Relaxed crystal structures

Al2SbP (R3m), relaxed in r2SCAN:
{"group": "R3m", "cell": {"a": 4.114, "c": 20.264}, "sites": [["Al", "3a", 0, 0, 0], ["Al", "3a", 0, 0, 0.4844], ["Sb", "3a", 0, 0, 0.6156], ["P", "3a", 0, 0, 0.1172]]}

In2SbP (R3m), relaxed in r2SCAN:
{"group": "R3m", "cell": {"a": 4.403, "c": 21.677}, "sites": [["In", "3a", 0, 0, 0], ["In", "3a", 0, 0, 0.486], ["Sb", "3a", 0, 0, 0.6166], ["P", "3a", 0, 0, 0.118]]}
